Relaxed surfaces of PtC8S4F12 (P21/c)

Miller indices refer to the conventional cell with roughly a = 4.8 Å, b = 15.3 Å, c = 10.3 Å, beta = 102.1°. A slab's termination, or an adsorbate's site, needn't be the most stable one. Unless it was free, the lattice is the bulk crystal's, which may come from another functional.

A (10-2) slab (48 C, 72 F, 6 Pt and 24 S atoms), relaxed in r2SCAN+D4:
150
Lattice="12.5181 0 0 0 15.2052 0 0 0 24.4687" pbc="T T F"
F 1.878 9.336 7.043
F 8.137 13.472 7.043
F 6.997 3.266 7.21
F 0.738 4.336 7.21
F 6.688 11.073 7.343
F 0.429 11.735 7.343
F 11.258 2.576 7.656
F 4.999 5.026 7.656
F 4.709 10.482 7.97
F 10.968 12.326 7.97
F 11.058 0.496 8.184
F 4.799 7.106 8.184
C 1.485 9.181 8.315
C 5.748 11.263 8.284
C 12.007 11.544 8.284
C 7.744 13.627 8.315
C 7.402 3.606 8.445
C 1.143 3.997 8.445
C 12.493 9.029 8.41
S 9.923 9.803 8.431
C 11.595 10.082 8.369
C 5.336 12.726 8.369
S 3.664 13.005 8.431
C 6.234 13.779 8.41
Pt 3.452 0.032 8.528
S 5.694 0.179 8.511
C 0.663 1.479 8.506
C 11.667 1.638 8.522
S 3.231 2.266 8.533
C 1.557 2.536 8.509
C 7.817 5.066 8.509
S 9.49 5.337 8.533
C 5.408 5.964 8.522
C 6.922 6.124 8.506
S 11.953 7.424 8.511
Pt 9.711 7.571 8.528
S 7.471 7.727 8.529
S 1.212 15.081 8.529
F 8.413 2.79 8.763
F 2.154 4.812 8.763
F 2.11 8.099 8.799
F 8.369 14.709 8.799
F 1.934 10.236 9.012
F 8.193 12.572 9.012
F 6.394 3.341 9.293
F 0.135 4.262 9.293
F 6.24 10.821 9.449
F 12.499 11.987 9.449
F 11.223 1.981 9.742
F 4.964 5.622 9.742
F 4.862 8.593 10.761
F 11.121 14.215 10.761
F 3.883 11.123 11.095
F 10.142 11.685 11.095
F 9.031 3.688 11.322
F 2.772 3.914 11.322
F 8.239 10.769 11.54
F 1.98 12.039 11.54
F 1.079 1.773 11.69
F 7.338 5.83 11.69
F 7.529 7.955 12.018
C 4.415 8.449 12.015
C 2.2 9.746 12.047
C 2.852 11.115 11.954
C 9.112 11.693 11.954
C 8.459 13.062 12.047
C 10.674 14.359 12.015
F 1.27 14.853 12.018
C 2.901 8.556 12.083
S 0.506 9.769 12.13
S 6.765 13.039 12.13
C 9.16 14.252 12.083
Pt 6.177 0 12.234
S 8.353 0.534 12.174
S 2.094 7.069 12.174
Pt 12.436 7.603 12.234
S 5.589 2.166 12.339
S 11.848 5.436 12.339
S 10.26 8.136 12.295
S 4.001 14.672 12.295
C 3.194 0.953 12.385
C 3.895 2.144 12.422
C 10.154 5.459 12.422
C 9.453 6.649 12.385
F 11.084 0.352 12.451
C 1.68 0.846 12.454
C 3.242 3.512 12.515
C 9.501 4.09 12.515
C 7.939 6.756 12.454
F 4.825 7.25 12.451
F 5.016 9.376 12.778
F 11.275 13.432 12.778
F 10.374 3.166 12.928
F 4.115 4.437 12.928
F 9.582 11.291 13.147
F 3.323 11.517 13.147
F 2.212 3.52 13.374
F 8.471 4.082 13.374
F 1.233 0.991 13.708
F 7.492 6.612 13.708
F 7.39 9.584 14.727
F 1.131 13.224 14.727
F 12.373 3.219 15.019
F 6.114 4.384 15.019
F 12.219 10.944 15.176
F 5.96 11.864 15.176
F 4.161 2.633 15.457
F 10.42 4.969 15.457
F 3.985 0.496 15.67
F 10.244 7.106 15.67
F 10.2 10.393 15.706
F 3.941 12.415 15.706
S 11.142 0.124 15.94
S 4.883 7.478 15.94
Pt 2.643 7.634 15.941
C 6.946 9.241 15.947
S 2.864 9.868 15.936
S 9.123 12.94 15.936
C 0.687 13.567 15.947
Pt 8.902 15.174 15.941
S 8.69 2.201 16.037
S 2.431 5.402 16.037
S 0.401 7.781 15.958
C 5.432 9.081 15.962
C 4.537 10.139 15.96
C 11.211 11.208 16.024
C 4.952 11.6 16.024
C 10.796 12.669 15.96
C 11.691 13.726 15.962
S 6.66 15.027 15.958
C 6.12 1.426 16.059
C 7.018 2.479 16.099
C 0.759 5.124 16.099
C 12.379 6.176 16.059
C 4.61 1.579 16.154
C 0.347 3.661 16.185
C 6.606 3.942 16.185
C 10.869 6.024 16.154
F 7.555 8.099 16.285
F 1.296 14.709 16.285
F 1.386 2.879 16.499
F 7.645 4.724 16.499
F 7.354 10.179 16.812
F 1.095 12.629 16.812
F 11.925 3.47 17.126
F 5.666 4.132 17.126
F 11.616 10.869 17.259
F 5.357 11.939 17.259
F 4.217 1.733 17.426
F 10.476 5.869 17.426

A (11-1) slab (48 C, 72 F, 6 Pt and 24 S atoms), relaxed in r2SCAN+D4:
150
Lattice="10.1688 0 0 -1.4395 15.9107 0 0 0 30.0506" pbc="T T F"
F 1.942 4.759 7.14
F 0.034 6.698 7.544
C 1.9 4.687 8.478
F 5.661 0.559 8.638
F -0.107 8.57 8.604
C 0.236 7.282 8.732
F 5.809 2.702 8.812
F 2.642 3.633 8.842
F 0.635 4.424 8.837
C 2.412 5.97 9.116
C 1.677 7.141 9.199
C 6.022 1.551 9.461
F 7.702 4.503 9.494
F 0.381 11.42 9.457
F 9.556 6.731 9.614
S 3.998 5.891 9.708
S 6.679 15.756 9.713
C 7.471 1.4 9.903
S 2.335 8.532 9.905
F 2.385 12.098 9.886
S -0.989 13.748 10.048
C 1.127 12.074 10.354
F 5.193 1.514 10.517
C 8.217 2.415 10.479
Pt 4.402 7.938 10.539
C 0.594 13.477 10.596
Pt -1.415 15.891 10.56
C 7.718 3.838 10.658
F 3.629 14.441 10.751
S 9.8 2.14 11.017
F 6.471 3.866 11.16
S 6.45 7.326 11.214
C 1.309 14.477 11.227
S 4.833 10.003 11.312
S 2.08 0.111 11.446
F 8.499 4.525 11.499
F -0.721 9.018 11.54
F 1.125 11.343 11.48
F 3.268 3.356 11.671
C 2.732 14.331 11.742
C 7.124 8.727 11.893
C 6.415 9.913 11.921
F 1.439 5.34 12.009
F 6.246 12.264 12.083
F 8.231 11.418 12.163
F 2.94 13.149 12.343
C 8.543 8.553 12.412
C 6.949 11.208 12.509
F 8.811 7.258 12.62
F 3.006 15.284 12.642
C 3.27 3.326 13.012
F 1.368 7.255 12.998
F 5.725 15.124 12.987
C 1.656 5.96 13.18
F 7.237 1.353 13.251
F 4.007 2.274 13.384
F 2.008 3.092 13.412
C 3.809 4.617 13.604
F 8.739 9.19 13.579
C 3.088 5.796 13.664
F 6.889 11.204 13.849
C 7.46 0.181 13.865
F 9.074 3.174 14.05
F 1.757 10.03 13.99
F 0.779 5.471 14.067
S 8.112 14.403 14.144
S 5.392 4.528 14.202
C 8.894 0.042 14.348
S 3.753 7.19 14.362
F 3.767 10.719 14.381
S 0.4 12.372 14.56
F 6.59 0.084 14.881
C 2.514 10.696 14.868
C 9.624 1.05 14.951
Pt 5.804 6.576 15.025
Pt 0 14.531 15.025
C 1.984 12.101 15.1
C 9.094 2.455 15.183
F 5.018 13.068 15.17
S 1.039 0.78 15.491
F 7.841 2.432 15.67
S 7.855 5.962 15.689
C 2.714 13.11 15.703
S 6.216 8.623 15.849
S 2.057 14.659 15.906
F 0.661 7.68 15.984
F 2.534 9.978 16.001
F 9.851 3.122 16.06
F 4.72 1.947 16.201
C 4.148 12.971 16.185
C 8.521 7.356 16.386
C 7.8 8.535 16.447
F 2.869 3.961 16.472
F -0.568 10.06 16.639
F 7.601 10.877 16.667
F 4.371 11.798 16.8
C -0.217 7.191 16.871
C 8.338 9.825 17.039
F 0.071 5.896 17.052
F 4.444 13.938 17.064
F 2.797 5.893 17.43
F 7.163 13.778 17.409
C 4.659 1.944 17.541
C 3.066 4.598 17.639
F 8.668 0.003 17.708
F 3.377 1.734 17.887
F 5.362 0.888 17.968
F 0 7.812 18.042
C 5.194 3.238 18.13
C 4.484 4.425 18.158
C 7.437 14.731 18.309
F 8.34 9.795 18.38
F 2.161 4.133 18.511
F 0.314 1.808 18.571
F 3.11 8.627 18.552
S -0.64 13.04 18.605
S 6.775 3.149 18.739
S 5.158 5.826 18.837
C -1.309 14.585 18.823
F 5.138 9.286 18.89
S 1.809 11.012 19.034
F 6.54 14.621 19.3
C 3.89 9.313 19.393
Pt 7.206 5.213 19.512
F 6.415 11.637 19.533
Pt 1.415 13.171 19.491
C -0.594 15.585 19.455
C 3.391 10.737 19.572
C 0.313 1.077 19.696
S 0.989 15.314 20.002
S 9.273 4.619 20.145
C 4.137 11.751 20.148
F 9.223 1.053 20.165
S 7.611 7.26 20.343
S 3.49 13.306 20.337
F 2.052 6.42 20.436
F 1.059 1.731 20.594
F 3.906 8.649 20.557
C 5.586 11.6 20.589
C -0.238 6.011 20.852
C 9.196 7.182 20.935
F 0.805 8.727 21.214
F 8.967 9.518 21.209
F 5.799 10.449 21.239
C 1.203 5.87 21.318
F 1.547 4.582 21.446
F 5.948 12.592 21.412
C -0.461 8.464 21.572
F 1.406 6.454 22.506
F -0.502 8.393 22.911

A (10-1) slab (48 C, 72 F, 6 Pt and 24 S atoms), relaxed in r2SCAN+D4:
150
Lattice="10.1688 0 0 0 15.2052 0 0 0 31.0423" pbc="T T F"
F 5.837 2.037 7.138
F 7.745 4.016 7.3
F 5.692 15.149 7.632
C 6.031 1.145 8.118
C 7.468 1.151 8.617
C 7.69 3.709 8.605
C 8.202 2.299 8.862
S 8.124 14.824 8.917
F 6.42 3.859 9.01
F 5.173 1.427 9.111
F 8.424 4.619 9.258
S 9.789 2.213 9.451
F 1.444 5.544 9.503
F 3.332 3.612 9.631
Pt 0.025 0.017 9.687
S 0.447 13.025 9.855
F 1.297 7.642 9.978
F 1.813 10.627 9.988
F 3.82 11.398 10.184
F 5.066 13.88 10.295
S 2.081 0.408 10.492
C 1.654 6.449 10.468
C 2.033 12.93 10.452
C 2.564 11.519 10.643
C 2.75 14.075 10.747
C 3.343 3.905 10.94
C 3.101 6.458 10.941
C 3.845 5.317 11.19
S 3.75 7.997 11.222
C 4.175 14.089 11.275
F 2.093 3.733 11.406
F 4.119 3 11.545
F 0.82 6.169 11.483
F 4.459 0.068 11.831
F 7.25 2.039 11.831
S 5.427 5.418 11.786
F 2.567 11.16 11.936
Pt 5.822 7.616 11.995
F 9.088 4.04 12.059
S 6.258 9.813 12.153
F 7.678 12.195 12.248
F 4.381 13.151 12.214
F 7.174 15.129 12.25
F 0.705 8.927 12.636
F 9.662 11.401 12.557
C 7.467 1.117 12.782
S 7.873 7.214 12.806
C 7.842 9.895 12.757
C 8.381 11.301 12.953
C 8.55 8.748 13.062
C 8.9 1.136 13.289
C 9.09 3.689 13.354
C 9.626 2.283 13.557
C 9.97 8.725 13.605
S 9.562 14.806 13.567
F 6.593 1.342 13.772
F 7.828 3.803 13.804
F 9.83 4.591 14.008
S 1.045 2.195 14.147
F 2.869 5.531 14.155
F 0.071 7.539 14.166
F 8.326 11.677 14.24
F 4.705 3.544 14.38
Pt 1.45 15.203 14.364
F 0.001 9.661 14.547
F 2.791 7.651 14.551
S 1.849 13.005 14.577
F 3.211 10.602 14.721
F 5.22 11.377 14.902
F 6.47 13.85 14.952
C 3.086 6.463 15.096
S 3.507 0.386 15.165
C 3.435 12.909 15.169
C 3.964 11.499 15.367
C 4.164 14.053 15.44
C 4.519 6.451 15.602
C 4.719 3.896 15.675
C 5.248 5.307 15.873
S 5.176 7.989 15.877
C 5.597 14.066 15.946
F 3.463 3.775 16.141
F 2.213 6.247 16.09
F 5.472 3 16.321
F 5.892 0.048 16.491
F 8.682 2.059 16.495
S 6.834 5.402 16.465
Pt 7.233 7.6 16.678
F 3.978 11.147 16.662
F 0.357 4.075 16.802
S 7.638 9.798 16.895
F 5.815 13.134 16.888
F 8.612 15.141 16.877
F 9.022 12.193 17.034
F 0.855 11.406 17.238
F 2.09 8.945 17.27
C 8.882 1.122 17.437
S 9.289 7.204 17.475
C 9.226 9.885 17.485
C 9.762 11.292 17.688
C 9.952 8.739 17.753
C 0.133 1.145 17.98
C 0.302 3.699 18.089
S 0.81 14.816 18.237
C 0.841 2.293 18.285
C 1.216 8.72 18.26
F 7.978 1.324 18.407
F 9.19 3.799 18.485
F 1.006 4.592 18.795
F 4.303 5.549 18.828
F 1.509 7.526 18.793
S 2.425 2.211 18.89
Pt 2.861 0.013 19.047
F 9.763 11.643 18.983
F 6.116 3.557 19.106
F 4.224 7.671 19.211
F 1.433 9.641 19.212
S 3.256 13.021 19.257
F 4.564 10.602 19.498
F 6.59 11.336 19.636
F 7.864 13.771 19.56
S 4.933 0.395 19.82
C 4.508 6.487 19.767
C 4.838 12.919 19.853
C 5.34 11.508 20.103
C 5.582 14.061 20.102
C 5.933 6.472 20.295
C 6.119 3.916 20.399
C 6.65 5.327 20.59
S 6.602 8.011 20.551
C 7.029 14.051 20.574
F 3.617 6.277 20.747
F 4.863 3.796 20.858
F 7.386 0.039 21.064
F 6.87 3.024 21.055
S 8.236 5.423 21.187
Pt 8.658 7.62 21.356
F 5.351 11.215 21.411
F 7.239 13.147 21.539
S 9.063 9.816 21.591
F 0.259 12.222 21.785
F 3.51 9.03 21.932
F 2.263 11.462 22.033
S 0.559 7.221 22.126
C 0.481 9.902 22.181
C 1.215 8.754 22.426
C 0.993 11.311 22.438
C 2.652 8.748 22.925
F 2.991 7.546 23.411
F 0.938 11.619 23.742
F 2.846 9.639 23.904

A (12-2) slab (64 C, 96 F, 8 Pt and 32 S atoms), relaxed in r2SCAN+D4:
200
Lattice="12.5181 0 0 -6.1769 17.0042 0 0 0 30.2519" pbc="T T F"
F -0.017 5.529 7.097
F -2.366 14.053 7.525
F -4.285 13.075 7.67
F 1.295 4.269 8.257
C 0.398 5.26 8.343
F -1.23 16.48 8.294
F -1.812 7.144 8.435
C -3.358 13.741 8.37
F -0.65 4.788 9.033
C 0.999 6.491 9.003
S 2.693 6.552 9.008
C -3.948 14.985 9.018
S 6.875 15.03 9.088
F -2.868 12.891 9.284
F 8.113 10.192 9.377
C 0.251 7.522 9.545
C -3.191 16.022 9.532
C -1.673 16.088 9.496
C -1.27 7.549 9.59
F 7.651 0.026 9.698
S 5.397 8.103 9.818
F -1.711 8.791 9.824
F -1.104 14.906 9.777
S 4.187 16.609 9.895
Pt 3.197 8.486 10.033
Pt -6.129 17 10.048
S 2.248 0.382 10.219
F 7.561 2.123 10.196
F 8.113 8.213 10.242
S 1 8.864 10.256
C 7.662 9.465 10.406
F -1.219 16.969 10.398
C 8.11 0.954 10.548
C 9.63 0.999 10.517
F 3.049 3.704 10.548
C 6.143 9.479 10.475
F 9.334 4.138 10.598
F -1.743 6.763 10.569
F 7.011 12.247 10.849
S -0.433 1.996 10.944
F 0.566 12.279 10.888
C 10.393 2.054 10.989
S 3.693 10.45 10.999
C 5.389 10.522 10.982
F -1.341 11.298 11.159
F 8.225 9.943 11.528
C 9.809 3.336 11.561
C 5.98 11.788 11.578
F 5.069 12.768 11.637
F 1.775 14.683 11.605
F 4.442 2.54 11.713
F 7.658 0.639 11.772
C 3.514 3.499 11.792
C -0.385 11.985 11.79
F 1.243 5.307 11.878
F 10.733 4.029 12.237
F 8.8 3.08 12.413
C 4.085 4.768 12.399
S 5.778 4.876 12.367
C -0.945 13.244 12.432
F 2.499 3.016 12.527
S -2.636 13.303 12.535
F 0.16 11.16 12.699
F -1.385 8.602 12.849
F 6.427 11.586 12.827
C 1.351 14.334 12.828
C 3.316 5.779 12.945
C -0.166 14.287 12.9
C 1.797 5.77 13.011
F 1.914 13.152 13.128
F 4.522 15.363 13.147
S 8.449 6.463 13.211
F 1.328 7.01 13.201
S -5.289 14.924 13.316
Pt 6.243 6.804 13.423
Pt -3.084 15.303 13.447
S 4.039 7.143 13.646
S -0.876 15.673 13.569
F 10.611 0.443 13.699
F -1.36 6.598 13.657
F 1.835 15.233 13.694
F 6.163 2.024 13.932
C -1.83 7.836 13.854
C 9.169 7.825 13.918
F 1.351 5.01 14.02
C 4.991 16.267 14.016
C 6.51 16.314 13.967
F -0.137 2.45 14.144
F 3.706 10.567 14.32
S 2.634 0.301 14.351
C 0.941 0.356 14.439
F -2.543 10.597 14.351
S 6.704 8.734 14.473
C 8.396 8.836 14.461
F 1.782 9.601 14.514
F -1.277 8.293 14.989
F 4.882 12.973 15.018
F 7.569 0.841 15.06
C 0.369 1.616 15.065
C -3.55 10.097 15.087
C 6.639 1.796 15.164
C 2.719 10.277 15.187
F 8.038 11.052 15.192
F 4.548 15.924 15.234
F 4.365 3.599 15.263
F 1.306 2.292 15.738
C 7.211 3.057 15.791
S 8.902 3.159 15.779
C 2.147 11.537 15.813
F 5.632 1.296 15.901
F 11.901 1.326 15.932
S 0.455 11.592 15.901
F 3.226 9.443 16.108
F 1.738 6.883 16.232
C 4.439 12.63 16.236
C 6.438 4.067 16.334
F -3.074 9.869 16.32
C 2.92 12.583 16.285
C 4.919 4.057 16.398
S -0.951 4.75 16.606
F 4.449 5.295 16.595
F 4.996 11.45 16.553
F -4.923 13.664 16.558
S -2.212 13.224 16.683
Pt 9.363 5.089 16.829
Pt -0.004 13.594 16.805
S 2.201 13.973 16.936
S 7.158 5.43 17.041
F 1.76 4.883 17.051
F 4.908 13.534 17.105
F -5.003 15.745 17.124
C 1.291 6.123 17.241
C -0.227 6.114 17.307
F 9.179 0.307 17.425
F 4.474 3.291 17.403
C -4.44 14.563 17.424
C -2.922 14.61 17.352
F 2.928 0.733 17.553
F 0.59 8.877 17.725
S -0.453 15.594 17.717
F 6.806 8.813 17.838
C -2.143 15.653 17.82
S 9.829 7.017 17.885
C -0.997 7.124 17.853
F 4.874 7.864 18.015
F 1.845 6.586 18.374
C -0.426 8.394 18.46
F -1.353 9.353 18.539
F 7.949 11.254 18.48
C -2.704 16.912 18.462
F -4.863 14.214 18.647
F 4.36 16.129 18.615
C 9.626 0.104 18.673
F 7.382 1.95 18.724
C 5.797 8.557 18.691
F 4.429 0.595 19.093
C 10.218 1.371 19.27
S 11.914 1.443 19.253
C 5.214 9.839 19.262
S 3.521 9.897 19.308
F -3.654 16.618 19.364
F 2.419 16.65 19.403
F 4.831 5.13 19.683
F 6.272 7.755 19.654
F 0.039 8.189 19.704
C 5.976 10.893 19.734
C 7.496 10.939 19.704
C 7.945 2.428 19.846
C 9.464 2.413 19.777
F -1.87 11.928 19.854
S 2.089 3.029 19.995
F 7.494 3.68 20.01
S 0.841 11.511 20.033
F 8.046 9.77 20.056
Pt -0.108 3.407 20.219
Pt 3.041 11.897 20.204
F 4.799 3.102 20.428
S 10.21 3.79 20.434
S 5.243 12.288 20.357
F -1.985 13.991 20.475
F 7.956 11.867 20.554
C 4.358 4.343 20.662
C 2.838 4.371 20.707
C 0.102 12.875 20.72
C -1.416 12.809 20.756
F 7.494 1.7 20.875
F -0.22 16.006 20.968
S 0.396 5.34 21.244
C 2.089 5.402 21.249
F 3.738 7.105 21.219
C 0.86 13.912 21.234
S 2.555 13.867 21.164
F 4.901 4.749 21.817
C 2.69 6.632 21.909
C 0.269 15.156 21.882
F 1.794 7.624 21.995
F -1.859 12.417 21.958
F 1.196 15.822 22.582
F -0.723 14.844 22.727
F 3.106 6.363 23.155

A (011) slab (32 C, 48 F, 4 Pt and 16 S atoms), relaxed in r2SCAN+D4:
100
Lattice="4.9015 0 0 2.9864 18.0467 0 0 0 32.2966" pbc="T T F"
F 4.327 5.298 7.092
F 3.968 2.555 7.334
F 2.253 3.719 7.968
C 4.179 5.857 8.298
F 4.962 6.942 8.34
C 3.234 2.91 8.396
F 2.911 6.283 8.404
F 2.649 1.799 8.867
F 2.906 9.185 8.885
F 6.487 10.893 8.915
C 4.536 4.88 9.41
C 4.096 3.569 9.463
C 2.188 9.978 9.688
F 6.119 9.236 10.245
S 3.553 12.223 10.354
S 5.54 5.509 10.621
S 4.56 2.542 10.729
C 3.071 10.643 10.734
F 5.795 17.576 10.977
S 5.286 14.848 11.127
F 3.248 7.762 11.237
F 2.979 17.158 11.332
C 3.516 10.022 11.888
C 6.653 17.074 11.871
Pt 0.987 3.8 12.03
Pt 4.903 12.833 12.043
C 6.294 15.643 12.237
C 3.156 8.599 12.284
F 1.906 8.514 12.763
F 6.627 17.877 12.946
S 4.532 10.829 12.978
F 3.976 8.14 13.236
S 2.328 5.067 13.301
C 6.738 15.003 13.378
S 1.335 2.105 13.461
S 6.248 13.42 13.737
F 3.738 16.346 13.864
C 2.75 15.627 14.421
C 2.804 4.057 14.576
C 2.352 2.753 14.655
F 4.3 5.803 15.069
F 3.327 14.677 15.168
F 6.976 16.436 15.248
F 2.274 10.399 15.315
C 3.705 4.727 15.6
F 1.89 7.674 15.625
F 3.953 1.319 15.663
F 1.878 0.753 15.818
C 2.707 1.802 15.785
F 4.679 3.912 16.036
F 5.124 8.899 16.261
C 2.194 11.009 16.511
F 3.023 12.058 16.478
F 5.85 11.492 16.633
F 3.011 5.137 16.672
C 6.098 8.084 16.696
F 2.628 2.413 16.982
F 5.813 14.422 17.048
F 4.56 16.181 17.128
F 5.503 7.008 17.227
C 2.55 10.059 17.641
C 2.097 8.754 17.721
C 5.138 15.231 17.875
F 4.15 14.512 18.433
S 6.541 17.438 18.56
S 3.567 10.706 18.835
C 6.051 15.855 18.918
S 2.574 7.744 18.995
F 0.926 4.671 19.061
S 0.369 1.982 19.319
F 6.162 12.98 19.351
F 2.996 4.298 19.534
C 1.745 4.213 20.012
C 6.495 15.215 20.06
Pt 3.914 9.011 20.267
Pt 2.985 18.025 20.253
C 1.385 2.789 20.408
C 6.136 13.784 20.426
F 4.909 13.7 20.964
F 1.653 5.049 21.059
S 7.503 16.01 21.17
F 6.995 13.282 21.319
C 1.83 2.168 21.563
S 5.243 10.269 21.568
S 4.263 7.302 21.676
S 1.348 0.588 21.943
F 3.684 3.575 22.052
C 2.713 2.833 22.609
C 5.707 9.242 22.834
C 5.267 7.931 22.886
F 3.316 1.918 23.382
F 1.996 3.626 23.412
F 2.253 11.012 23.429
F 1.991 6.528 23.893
C 1.668 9.901 23.901
F 4.841 5.87 23.957
C 5.624 6.954 23.998
F 2.648 9.092 24.329
F 5.835 10.256 24.962
F 5.476 7.514 25.205

A (100) slab (48 C, 72 F, 6 Pt and 24 S atoms), relaxed in r2SCAN+D4:
150
Lattice="9.9072 0 0 0 15.2052 0 0 0 32.469" pbc="T T F"
F 7.135 1.996 7.244
F 2.182 5.606 7.244
F 1.858 7.705 7.618
F 6.812 15.103 7.618
C 6.897 1.099 8.206
F 3.837 3.651 8.212
F 8.791 3.952 8.212
C 1.943 6.504 8.206
F 5.695 1.366 8.739
F 0.742 6.237 8.739
F 1.904 3.778 9.185
F 6.857 3.825 9.185
C 7.977 1.108 9.279
C 3.023 6.495 9.279
C 8.177 3.666 9.367
C 3.223 3.937 9.367
C 8.514 2.258 9.835
C 3.561 5.345 9.835
S 3.491 8.027 9.828
S 8.444 14.78 9.828
F 3.612 3.021 10.264
F 8.566 4.581 10.264
S 9.648 2.171 11.09
S 4.695 5.431 11.09
Pt 4.978 7.625 11.458
Pt 0.025 15.182 11.458
S 5.323 9.82 11.78
S 0.37 12.988 11.78
F 6.252 2.116 11.997
F 1.299 5.487 11.997
F 5.957 0 12.291
F 1.004 7.602 12.291
F 1.606 10.614 12.521
F 6.559 12.194 12.521
C 6.006 1.179 12.926
C 1.052 6.424 12.926
S 1.458 0.387 13.131
F 2.853 3.534 13.051
F 7.807 4.068 13.051
S 6.412 7.216 13.131
C 6.438 9.899 13.058
C 1.484 12.909 13.058
F 4.784 1.413 13.426
F 9.737 6.19 13.426
C 6.837 11.301 13.479
C 1.883 11.506 13.479
C 6.904 8.749 13.667
F 3.2 11.419 13.735
F 8.153 11.389 13.735
C 1.951 14.059 13.667
C 7.055 1.168 14.026
F 0.93 3.746 14.025
F 5.884 3.856 14.025
C 2.102 6.434 14.026
C 7.21 3.721 14.201
C 2.256 3.882 14.201
F 9.153 8.912 14.392
F 4.2 13.895 14.392
C 7.575 2.306 14.618
C 2.621 5.296 14.618
S 2.562 7.976 14.557
F 1.231 11.118 14.586
F 6.184 11.69 14.586
S 7.516 14.832 14.557
C 7.896 8.722 14.817
C 2.943 14.086 14.817
F 2.627 2.991 15.126
F 7.581 4.612 15.126
F 2.902 0.064 15.443
F 7.856 7.539 15.443
F 7.634 9.665 15.738
F 2.68 13.143 15.738
S 8.693 2.2 15.888
S 3.739 5.402 15.888
Pt 8.96 0 16.234
Pt 4.006 7.603 16.234
S 4.273 9.803 16.581
S 9.227 13.005 16.581
F 5.332 2.062 16.731
F 0.379 5.54 16.731
F 0.156 7.666 17.026
F 5.11 15.142 17.026
F 0.431 10.593 17.343
F 5.385 12.215 17.343
C 5.069 1.12 17.652
C 0.116 6.483 17.652
S 0.497 0.374 17.912
F 1.828 3.515 17.883
F 6.782 4.088 17.883
S 5.45 7.229 17.912
C 5.391 9.909 17.851
C 0.438 12.899 17.851
F 3.813 1.31 18.077
F 8.766 6.293 18.077
C 5.756 11.323 18.268
C 0.802 11.484 18.268
C 5.911 8.771 18.443
F 2.128 11.349 18.444
F 7.082 11.459 18.444
C 0.957 14.037 18.443
F 4.813 3.786 18.734
F 9.766 3.816 18.734
C 6.062 1.146 18.802
C 1.108 6.457 18.802
C 6.129 3.699 18.99
C 1.176 3.904 18.99
F 8.182 9.015 19.043
F 3.229 13.793 19.043
S 1.601 7.989 19.338
S 6.554 14.819 19.338
C 6.528 2.296 19.411
C 1.574 5.307 19.411
F 0.205 11.137 19.418
F 5.159 11.671 19.418
C 6.96 8.781 19.543
C 2.007 14.027 19.543
F 1.453 3.011 19.948
F 6.406 4.591 19.948
F 2.055 0 20.178
F 7.009 7.603 20.178
F 6.713 9.718 20.472
F 1.76 13.09 20.472
S 7.642 2.217 20.689
S 2.689 5.386 20.689
Pt 7.988 0.023 21.011
Pt 3.034 7.58 21.011
S 3.318 9.774 21.379
S 8.271 13.034 21.379
F 9.354 10.624 22.205
F 4.4 12.184 22.205
S 9.475 0.425 22.641
S 4.522 7.178 22.641
C 4.452 9.86 22.634
C 9.405 12.948 22.634
C 4.789 11.268 23.102
C 9.742 11.54 23.102
C 4.989 8.711 23.19
C 0.035 14.097 23.19
F 1.155 11.38 23.284
F 6.109 11.428 23.284
F 7.271 8.968 23.73
F 2.317 13.84 23.73
C 6.069 8.702 24.263
F 9.129 11.254 24.257
F 4.175 11.554 24.257
C 1.115 14.106 24.263
F 1.2 0.102 24.851
F 6.154 7.501 24.851
F 5.831 9.599 25.225
F 0.877 13.209 25.225

A (001) slab (32 C, 48 F, 4 Pt and 16 S atoms), relaxed in r2SCAN+D4:
100
Lattice="4.9015 0 0 0 15.2052 0 0 0 38.0503" pbc="T T F"
F 4.029 9.046 7.073
F 2.703 7.597 7.971
C 3.295 8.785 8.162
F 2.318 9.702 8.232
F 4.39 11.496 8.33
C 4.158 8.771 9.415
C 4.244 11.328 9.649
S 4.622 7.227 9.939
F 2.977 11.634 9.968
C 4.6 9.908 10.07
F 0.128 12.222 10.26
S 0.702 9.795 11.429
Pt 1.049 7.598 11.712
F 2.92 13.8 11.941
S 1.391 5.4 12.029
F 1.582 0.003 12.882
C 2.197 14.029 13.044
F 1.237 13.092 13.111
F 3.288 11.339 13.16
F 1.863 3.013 13.367
C 2.388 5.313 13.4
F 3.953 3.532 13.474
S 2.384 7.995 13.467
C 2.724 3.907 13.864
C 2.846 6.46 14.021
C 3.078 14.037 14.284
C 3.194 11.483 14.493
S 3.538 0.374 14.815
F 1.946 11.143 14.849
C 3.539 12.899 14.923
F 4.02 10.592 15.05
F 2.676 3.805 15.203
F 4.72 5.556 15.172
C 3.75 6.482 15.243
F 4.35 7.673 15.36
S 4.557 13.007 16.274
F 3.061 6.264 16.372
Pt 4.892 -0.001 16.567
F 1.926 8.951 16.85
S 0.338 2.196 16.873
F 0.636 7.531 17.846
C 1.231 8.725 17.973
F 0.256 9.646 18.041
F 2.304 11.418 18.042
F 0.887 4.597 18.14
C 1.358 2.286 18.224
F 2.961 4.033 18.305
S 1.341 14.81 18.312
C 1.715 3.693 18.671
C 1.813 1.14 18.852
C 2.131 8.743 19.198
C 2.228 11.296 19.379
S 2.603 7.208 19.738
F 0.983 11.636 19.745
C 2.586 9.888 19.826
F 3.057 12.2 19.91
F 3.688 2.043 20.009
F 1.64 3.816 20.008
C 2.713 1.122 20.077
F 3.308 15.134 20.204
F 2.018 1.349 21.2
S 3.606 9.798 21.178
Pt 3.954 7.602 21.483
F 0.883 13.867 21.679
S 4.288 5.404 21.776
F 4.495 0.071 22.69
F 1.267 11.408 22.847
C 0.194 14.085 22.807
F 4.125 13.158 22.878
F 4.825 2.99 23
C 0.405 5.296 23.127
F 1.998 3.54 23.201
S 0.406 7.977 23.235
C 0.75 3.881 23.557
C 0.866 6.434 23.766
C 1.098 14.063 24.029
C 1.22 11.51 24.186
S 1.56 0.392 24.583
F 4.892 11.135 24.577
F 2.081 10.616 24.683
C 1.556 12.916 24.65
F 0.656 3.736 24.89
F 2.706 5.49 24.939
C 1.747 6.427 25.006
F 2.361 7.606 25.168
S 2.553 13.003 26.022
F 1.024 6.198 26.109
Pt 2.895 15.201 26.339
S 3.242 2.192 26.621
F 3.816 4.62 27.79
C 4.245 2.306 27.98
F 0.967 4.031 28.082
S 4.223 14.829 28.111
C 4.601 3.726 28.401
C 4.687 1.168 28.636
F 4.455 3.893 29.72
F 1.626 2.099 29.818
C 0.649 1.183 29.888
F 1.24 15.2 30.08
F 4.817 1.443 30.977
